Relaxed structures from a DFT study of Sc(MeCp) adsorbed on Al/Sc-terminated Al3Sc(111)

They can include metastable forms and reference structures, such as a clean host or a free molecule. Learned potentials proposed many of the starting structures, and made any amorphous part.

A slab (Al48C6H7Sc17), relaxed in rev-vdW-DF2 with the first 32 atoms held:
78
Lattice="11.5808 0 0 -5.7904 10.0292 0 0 0 27.5" pbc="T T F"
Sc 0 0 6
Al 2.895 0 6
Sc 5.79 0 6
Al 8.686 0 6
Al -1.448 2.507 6
Al 1.448 2.507 6
Al 4.343 2.507 6
Al 7.238 2.507 6
Sc -2.895 5.015 6
Al 0 5.015 6
Sc 2.895 5.015 6
Al 5.79 5.015 6
Al -4.343 7.522 6
Al -1.448 7.522 6
Al 1.448 7.522 6
Al 4.343 7.522 6
Al 1.448 0.836 8.364
Al 4.343 0.836 8.364
Al 7.238 0.836 8.364
Al 10.133 0.836 8.364
Sc 0 3.343 8.364
Al 2.895 3.343 8.364
Sc 5.79 3.343 8.364
Al 8.686 3.343 8.364
Al -1.448 5.85 8.364
Al 1.448 5.85 8.364
Al 4.343 5.85 8.364
Al 7.238 5.85 8.364
Sc -2.895 8.358 8.364
Al 0 8.358 8.364
Sc 2.895 8.358 8.364
Al 5.79 8.358 8.364
Sc 2.887 1.673 10.712
Sc 8.688 1.672 10.714
Sc -0.004 6.688 10.707
Sc 5.786 6.698 10.709
Al -0.002 1.708 10.77
Al 5.787 1.688 10.769
Al -1.427 4.173 10.769
Al 1.416 4.171 10.776
Al 4.357 4.171 10.756
Al 7.216 4.171 10.755
Al -2.894 6.721 10.776
Al 2.886 6.722 10.78
Al -4.319 9.182 10.767
Al -1.466 9.182 10.782
Al 1.456 9.182 10.78
Al 4.31 9.18 10.772
Sc 11.578 0.003 13.059
Sc 2.913 5.004 13.087
Sc 8.667 5.005 13.082
Al 5.785 5.11 13.131
Sc 5.788 0.02 13.152
Al -1.41 2.53 13.231
Al 1.413 2.518 13.242
Al 4.266 2.473 13.157
Al 7.318 2.465 13.169
Al -4.321 7.548 13.244
Al -1.463 7.518 13.241
Al 1.459 7.525 13.238
Al -2.917 9.991 13.209
Al 2.905 9.985 13.208
Al -0.008 5.002 13.252
Al 4.32 7.546 13.252
Sc 5.774 3.375 15.366
H -0.905 9.786 15.653
H 0.906 9.8 15.692
C -0.014 9.996 16.277
C 5.753 1.362 16.812
H 3.565 1.811 16.943
H 7.924 1.846 17.05
C 4.592 2.13 17.113
H -0.028 9.244 17.084
C 6.885 2.148 17.169
C 5.005 3.374 17.663
C 6.426 3.385 17.699
H 4.349 4.177 17.994
H 7.052 4.198 18.063

A slab (Al48C6H7Sc17), relaxed in rev-vdW-DF2 with the first 32 atoms held:
78
Lattice="11.5808 0 0 -5.7904 10.0292 0 0 0 27.5" pbc="T T F"
Sc 0 0 6
Al 2.895 0 6
Sc 5.79 0 6
Al 8.686 0 6
Al -1.448 2.507 6
Al 1.448 2.507 6
Al 4.343 2.507 6
Al 7.238 2.507 6
Sc -2.895 5.015 6
Al 0 5.015 6
Sc 2.895 5.015 6
Al 5.79 5.015 6
Al -4.343 7.522 6
Al -1.448 7.522 6
Al 1.448 7.522 6
Al 4.343 7.522 6
Al 1.448 0.836 8.364
Al 4.343 0.836 8.364
Al 7.238 0.836 8.364
Al 10.133 0.836 8.364
Sc 0 3.343 8.364
Al 2.895 3.343 8.364
Sc 5.79 3.343 8.364
Al 8.686 3.343 8.364
Al -1.448 5.85 8.364
Al 1.448 5.85 8.364
Al 4.343 5.85 8.364
Al 7.238 5.85 8.364
Sc -2.895 8.358 8.364
Al 0 8.358 8.364
Sc 2.895 8.358 8.364
Al 5.79 8.358 8.364
Sc 2.886 1.673 10.711
Sc 8.688 1.672 10.715
Sc -0.004 6.688 10.708
Sc 5.786 6.698 10.71
Al -0.002 1.708 10.77
Al 5.787 1.689 10.768
Al -1.427 4.173 10.77
Al 1.416 4.171 10.776
Al 4.357 4.171 10.756
Al 7.215 4.171 10.756
Al -2.895 6.721 10.776
Al 2.885 6.722 10.78
Al -4.319 9.182 10.768
Al -1.466 9.182 10.781
Al 1.456 9.182 10.78
Al 4.31 9.18 10.771
Sc 5.788 0.02 13.147
Sc 11.577 0.003 13.059
Sc 2.913 5.005 13.087
Sc 8.666 5.005 13.082
Al 5.784 5.11 13.132
Al -1.411 2.53 13.232
Al 1.412 2.518 13.24
Al 4.267 2.474 13.151
Al 7.318 2.463 13.172
Al -4.321 7.548 13.244
Al -1.463 7.518 13.241
Al 1.458 7.526 13.24
Al -2.916 9.991 13.21
Al 2.904 9.985 13.211
Al -0.008 5.002 13.252
Al 4.32 7.546 13.252
Sc 5.761 3.374 15.365
H -0.855 9.765 15.626
H 0.945 9.828 15.799
C -0.017 10.005 16.312
C 5.668 1.375 16.827
H 3.464 1.76 16.77
C 4.464 2.111 17.021
H -0.081 9.263 17.125
H 7.796 1.925 17.243
C 6.742 2.198 17.269
C 4.793 3.372 17.589
C 6.205 3.426 17.744
H 4.088 4.159 17.852
H 6.774 4.26 18.151

A slab (Al48C6H7Sc17), relaxed in rev-vdW-DF2 with the first 32 atoms held:
78
Lattice="11.5808 0 0 -5.7904 10.0292 0 0 0 27.5" pbc="T T F"
Sc 0 0 6
Al 2.895 0 6
Sc 5.79 0 6
Al 8.686 0 6
Al -1.448 2.507 6
Al 1.448 2.507 6
Al 4.343 2.507 6
Al 7.238 2.507 6
Sc -2.895 5.015 6
Al 0 5.015 6
Sc 2.895 5.015 6
Al 5.79 5.015 6
Al -4.343 7.522 6
Al -1.448 7.522 6
Al 1.448 7.522 6
Al 4.343 7.522 6
Al 1.448 0.836 8.364
Al 4.343 0.836 8.364
Al 7.238 0.836 8.364
Al 10.133 0.836 8.364
Sc 0 3.343 8.364
Al 2.895 3.343 8.364
Sc 5.79 3.343 8.364
Al 8.686 3.343 8.364
Al -1.448 5.85 8.364
Al 1.448 5.85 8.364
Al 4.343 5.85 8.364
Al 7.238 5.85 8.364
Sc -2.895 8.358 8.364
Al 0 8.358 8.364
Sc 2.895 8.358 8.364
Al 5.79 8.358 8.364
Sc 2.892 1.668 10.701
Sc 8.686 1.674 10.724
Sc -0.008 6.689 10.701
Sc 5.789 6.69 10.704
Al 0.01 1.691 10.755
Al 5.781 1.687 10.78
Al -1.431 4.182 10.755
Al 1.411 4.161 10.766
Al 4.367 4.164 10.762
Al 7.206 4.174 10.772
Al -2.901 6.716 10.791
Al 2.89 6.724 10.768
Al -4.328 9.183 10.784
Al -1.466 9.187 10.8
Al 1.45 9.184 10.778
Al 4.321 9.174 10.77
Sc 2.894 5.016 13.047
Sc 11.551 0.019 13.096
Al -1.306 2.596 13.094
Sc 8.687 4.987 13.094
Al 2.893 9.884 13.142
Sc 5.812 0.013 13.172
Al 4.322 2.535 13.208
Al 7.12 2.581 13.152
Al 5.768 5.027 13.239
Al -1.47 7.523 13.244
Al 1.45 7.499 13.216
Al -2.914 10.002 13.232
Al 1.48 2.516 13.261
Al 0.014 5.033 13.257
Al -4.328 7.538 13.253
Al 4.349 7.495 13.251
Sc 8.747 1.687 15.28
H 5.152 0.679 15.605
H 0.288 9.148 15.664
C 5.787 0.022 16.235
C 6.981 0.756 16.754
H 6.279 2.88 16.805
C 7.065 2.154 17.008
H -0.659 9.696 17.047
C 8.225 0.18 17.138
H 2.693 9.155 17.053
C 9.065 1.213 17.637
C 8.345 2.436 17.555
H 8.712 3.417 17.854
H 10.079 1.089 18.011

A slab (Al48C6H7Sc17), relaxed in rev-vdW-DF2 with the first 32 atoms held:
78
Lattice="11.5808 0 0 -5.7904 10.0292 0 0 0 27.5" pbc="T T F"
Sc 0 0 6
Al 2.895 0 6
Sc 5.79 0 6
Al 8.686 0 6
Al -1.448 2.507 6
Al 1.448 2.507 6
Al 4.343 2.507 6
Al 7.238 2.507 6
Sc -2.895 5.015 6
Al 0 5.015 6
Sc 2.895 5.015 6
Al 5.79 5.015 6
Al -4.343 7.522 6
Al -1.448 7.522 6
Al 1.448 7.522 6
Al 4.343 7.522 6
Al 1.448 0.836 8.364
Al 4.343 0.836 8.364
Al 7.238 0.836 8.364
Al 10.133 0.836 8.364
Sc 0 3.343 8.364
Al 2.895 3.343 8.364
Sc 5.79 3.343 8.364
Al 8.686 3.343 8.364
Al -1.448 5.85 8.364
Al 1.448 5.85 8.364
Al 4.343 5.85 8.364
Al 7.238 5.85 8.364
Sc -2.895 8.358 8.364
Al 0 8.358 8.364
Sc 2.895 8.358 8.364
Al 5.79 8.358 8.364
Sc 2.891 1.668 10.701
Sc 8.685 1.674 10.724
Sc -0.008 6.689 10.701
Sc 5.789 6.69 10.704
Al 0.009 1.692 10.755
Al 5.781 1.687 10.779
Al -1.431 4.182 10.755
Al 1.411 4.161 10.765
Al 4.366 4.164 10.762
Al 7.206 4.174 10.771
Al -2.901 6.716 10.791
Al 2.889 6.724 10.768
Al -4.328 9.184 10.784
Al -1.467 9.187 10.8
Al 1.45 9.184 10.778
Al 4.32 9.174 10.77
Sc 2.893 5.016 13.047
Sc 11.551 0.019 13.096
Al -1.308 2.595 13.096
Al 7.118 2.582 13.147
Sc 8.686 4.987 13.094
Al 2.892 9.886 13.144
Sc 5.811 0.013 13.171
Al 4.32 2.534 13.208
Al 5.767 5.027 13.238
Al -1.471 7.522 13.244
Al 1.449 7.499 13.216
Al -2.914 10.002 13.231
Al 1.478 2.516 13.261
Al 0.013 5.032 13.257
Al -4.328 7.538 13.253
Al 4.348 7.496 13.251
Sc 8.734 1.693 15.281
H 5.141 0.65 15.588
H 0.306 9.138 15.684
C 5.783 0.017 16.236
H 6.218 2.896 16.727
C 6.955 0.784 16.753
C 7.013 2.19 16.964
H -0.667 9.695 17.048
H 2.689 9.218 17.129
C 8.202 0.241 17.175
C 8.278 2.511 17.524
C 9.016 1.303 17.656
H 8.623 3.507 17.797
H 10.026 1.208 18.052

A slab (Al48C6H7Sc17), relaxed in rev-vdW-DF2 with the first 32 atoms held:
78
Lattice="11.5808 0 0 -5.7904 10.0292 0 0 0 27.5" pbc="T T F"
Sc 0 0 6
Al 2.895 0 6
Sc 5.79 0 6
Al 8.686 0 6
Al -1.448 2.507 6
Al 1.448 2.507 6
Al 4.343 2.507 6
Al 7.238 2.507 6
Sc -2.895 5.015 6
Al 0 5.015 6
Sc 2.895 5.015 6
Al 5.79 5.015 6
Al -4.343 7.522 6
Al -1.448 7.522 6
Al 1.448 7.522 6
Al 4.343 7.522 6
Al 1.448 0.836 8.364
Al 4.343 0.836 8.364
Al 7.238 0.836 8.364
Al 10.133 0.836 8.364
Sc 0 3.343 8.364
Al 2.895 3.343 8.364
Sc 5.79 3.343 8.364
Al 8.686 3.343 8.364
Al -1.448 5.85 8.364
Al 1.448 5.85 8.364
Al 4.343 5.85 8.364
Al 7.238 5.85 8.364
Sc -2.895 8.358 8.364
Al 0 8.358 8.364
Sc 2.895 8.358 8.364
Al 5.79 8.358 8.364
Sc 2.889 1.675 10.707
Sc 8.682 1.676 10.714
Sc -0.007 6.685 10.712
Sc 5.796 6.682 10.709
Al -0.001 1.701 10.773
Al 5.78 1.695 10.788
Al -1.425 4.164 10.766
Al 1.421 4.163 10.772
Al 4.361 4.161 10.772
Al 7.206 4.161 10.772
Al -2.896 6.722 10.772
Al 2.891 6.709 10.755
Al -4.319 9.186 10.772
Al -1.473 9.19 10.786
Al 1.455 9.189 10.773
Al 4.32 9.184 10.755
Sc 2.891 5.035 13.082
Sc 8.682 5.014 13.059
Al 4.431 7.468 13.138
Sc 5.768 10.019 13.082
Al 8.68 0.084 13.165
Al -1.424 2.534 13.239
Al 4.343 2.528 13.238
Al 7.214 2.542 13.221
Al -0.013 4.976 13.235
Al 5.79 4.974 13.238
Al -4.31 7.54 13.238
Al -1.492 7.523 13.215
Al 1.374 7.482 13.155
Al -2.916 10.016 13.234
Sc 0.014 10.019 13.159
Al 1.437 2.512 13.256
Sc 2.902 8.338 15.367
H -0.691 9.396 15.604
H 6.044 0.91 15.722
C 5.726 0 16.265
H 0.366 7.154 16.788
C 1.104 9.267 16.8
C 1.159 7.862 17.026
H 5.053 0.342 17.07
H 8.411 0.838 17.182
C 2.344 9.815 17.234
C 2.417 7.548 17.608
C 3.152 8.758 17.737
H 2.759 6.556 17.897
H 4.156 8.859 18.146
